Relaxed structures: I-4 Ti3Ge(110) on Im-3m W(110)

2 cells of Ti3Ge(110) on 11 of W(110), with [001] along [1-13]; the film is strained by +2.9% and +2.1% in the plane and −1.3% along its normal. The learned potential PET-MAD placed the film on the substrate, for up to three pairs of terminations. DFT then relaxed up to 6 Å on each side of the interface, with the rest of the substrate held and the rest of the film rigid, and the same atoms of each slab alone.

The interface (16 Ge, 48 Ti and 66 W atoms), relaxed in r2SCAN+rVV10:
130
Lattice="0.9119 5.1584 0 -14.5901 2.5792 0 0 0 38.4" pbc="T T F"
W -7.294 1.292 6.533
W -4.559 1.292 6.533
W -1.823 1.292 6.533
W -13.677 3.871 6.533
W -10.942 3.871 6.533
W -8.206 3.871 6.533
W -5.47 3.871 6.533
W -2.735 3.871 6.533
W 0.001 3.872 6.533
W -11.854 6.451 6.533
W -9.118 6.451 6.533
W 0.001 0.001 8.684
W -11.853 2.58 8.684
W -9.118 2.58 8.684
W -6.382 2.58 8.684
W -3.646 2.58 8.684
W -0.911 2.58 8.684
W -12.765 5.16 8.684
W -10.029 5.16 8.684
W -7.294 5.16 8.684
W -4.558 5.16 8.684
W -1.822 5.16 8.684
W -7.295 1.29 10.912
W -4.559 1.29 10.912
W -1.824 1.29 10.912
W -13.678 3.869 10.912
W -10.943 3.869 10.912
W -8.207 3.869 10.912
W -5.471 3.869 10.912
W -2.736 3.869 10.912
W 0 3.869 10.912
W -11.854 6.448 10.912
W -9.119 6.448 10.912
W -11.856 2.579 13.139
W -3.641 2.585 13.143
W -12.771 5.152 13.146
W -4.57 5.166 13.143
W -1.82 5.169 13.146
W 0.907 5.156 13.149
W -9.115 2.578 13.157
W -6.389 2.582 13.15
W -0.914 2.588 13.152
W -10.03 5.162 13.154
W -7.297 5.158 13.152
W -7.304 1.301 15.407
W -4.559 1.312 15.357
W -1.814 1.283 15.398
W -13.706 3.857 15.372
W -10.93 3.854 15.368
W -8.208 3.857 15.41
W -5.484 3.87 15.366
W -2.733 3.899 15.355
W -0.013 3.879 15.407
W -9.111 6.446 15.386
W -11.875 6.453 15.369
W -11.915 2.525 17.521
W -3.651 2.601 17.498
W -12.75 5.166 17.499
W -0.934 2.606 17.594
W -10.061 5.082 17.56
W -7.298 5.152 17.602
W -4.559 5.225 17.569
W -1.866 5.192 17.629
W -6.349 2.623 17.668
W -9.106 2.549 17.771
W 0.877 5.159 17.817
Ti -3.479 4.111 19.742
Ge -11.403 6.099 19.714
Ge -4.567 1.654 19.79
Ti -11.202 3.462 19.799
Ti -13.73 4.734 19.804
Ti -6.13 6.186 19.774
Ti -1.907 1.453 19.899
Ge -0.895 3.994 19.994
Ti -8.813 5.277 19.951
Ge -8.934 2.57 20.496
Ti -6.404 3.674 20.625
Ti -13.244 7.608 20.96
Ti -3.497 2.823 22.002
Ti -10.251 6.798 22.018
Ti -4.553 5.408 22.131
Ti -12.336 4.223 22.232
Ti -0.51 2.202 22.347
Ti -1.554 5.197 22.36
Ti -7.314 5.992 22.406
Ti -9.354 4.039 22.503
Ti -6.18 3.521 23.588
Ti -13.013 7.413 23.636
Ge -4.223 1.531 24.058
Ge -11.064 5.459 24.086
Ge -8.432 2.54 24.566
Ti -11.115 2.813 24.552
Ge -0.681 3.83 24.566
Ti -3.364 4.102 24.552
Ti -1.705 1.344 24.941
Ti -8.544 5.213 24.941
Ti -13.451 4.613 25.059
Ti -5.7 5.903 25.059
Ti -6.631 3.407 26.515
Ti -13.47 7.276 26.515
Ti -4.196 1.763 26.634
Ti -11.035 5.631 26.634
Ti -9.441 2.487 27.021
Ge -12.047 3.19 27.009
Ti -1.69 3.777 27.021
Ge -4.296 4.48 27.009
Ge -1.74 1.101 27.537
Ge -8.579 4.97 27.537
Ti -13.837 4.895 27.949
Ti -6.086 6.184 27.949
Ti -10.758 4.199 29.105
Ti -3.007 5.489 29.105
Ti -5.042 2.924 29.201
Ti -11.881 6.793 29.201
Ti -7.816 3.375 29.498
Ti -0.065 4.665 29.498
Ti -2.027 2.644 29.593
Ti -8.867 6.513 29.593
Ti -13.504 4.914 30.687
Ti -5.753 6.204 30.687
Ge -11.492 2.917 31.266
Ge -3.741 4.207 31.266
Ti -3.845 1.595 31.513
Ti -10.684 5.464 31.513
Ge -1.252 1.214 31.806
Ge -8.091 5.083 31.806
Ti -8.968 2.555 31.898
Ti -6.134 3.453 31.871
Ti -1.217 3.845 31.898
Ti -12.973 7.322 31.871

The strained slab of I-4 Ti3Ge(110) alone (16 Ge and 48 Ti atoms), relaxed in r2SCAN+rVV10:
64
Lattice="0.9119 5.1584 0 -14.5901 2.5792 0 0 0 25.6" pbc="T T F"
Ti -11.562 3.148 6.786
Ti -3.812 4.437 6.786
Ti -13.91 4.881 6.775
Ti -6.159 6.17 6.775
Ge -4.706 1.925 6.856
Ge -11.545 5.794 6.855
Ti -2.108 1.414 7.083
Ti -8.948 5.282 7.083
Ge -9.057 2.593 7.268
Ge -1.306 3.882 7.268
Ti -6.538 3.734 7.961
Ti -13.377 7.603 7.96
Ti -3.452 2.972 9.018
Ti -10.291 6.841 9.017
Ti -12.41 4.259 9.132
Ti -4.659 5.548 9.133
Ti -0.532 2.223 9.362
Ti -7.371 6.091 9.362
Ti -9.364 4.026 9.468
Ti -1.613 5.315 9.468
Ti -6.205 3.592 10.649
Ti -13.044 7.461 10.649
Ge -4.274 1.616 11.065
Ge -11.113 5.484 11.065
Ge -8.475 2.601 11.582
Ti -11.159 2.873 11.568
Ge -0.724 3.89 11.582
Ti -3.408 4.163 11.568
Ti -1.748 1.404 11.957
Ti -8.587 5.273 11.957
Ti -13.494 4.673 12.076
Ti -5.743 5.963 12.076
Ti -6.675 3.467 13.532
Ti -13.514 7.336 13.532
Ti -4.239 1.823 13.65
Ti -11.078 5.692 13.65
Ti -9.484 2.548 14.038
Ge -12.09 3.25 14.025
Ti -1.733 3.837 14.038
Ge -4.339 4.54 14.025
Ge -1.783 1.161 14.553
Ge -8.622 5.03 14.553
Ti -13.88 4.955 14.966
Ti -6.129 6.245 14.966
Ti -10.801 4.259 16.121
Ti -3.05 5.549 16.121
Ti -5.085 2.984 16.217
Ti -11.924 6.853 16.217
Ti -7.86 3.435 16.515
Ti -0.109 4.725 16.515
Ti -2.07 2.704 16.61
Ti -8.91 6.573 16.61
Ti -13.547 4.974 17.704
Ti -5.796 6.264 17.704
Ge -11.535 2.977 18.283
Ge -3.784 4.267 18.283
Ti -3.888 1.655 18.53
Ti -10.727 5.524 18.53
Ge -1.295 1.274 18.822
Ge -8.134 5.143 18.822
Ti -9.011 2.616 18.914
Ti -6.177 3.513 18.887
Ti -1.26 3.905 18.914
Ti -13.016 7.382 18.887
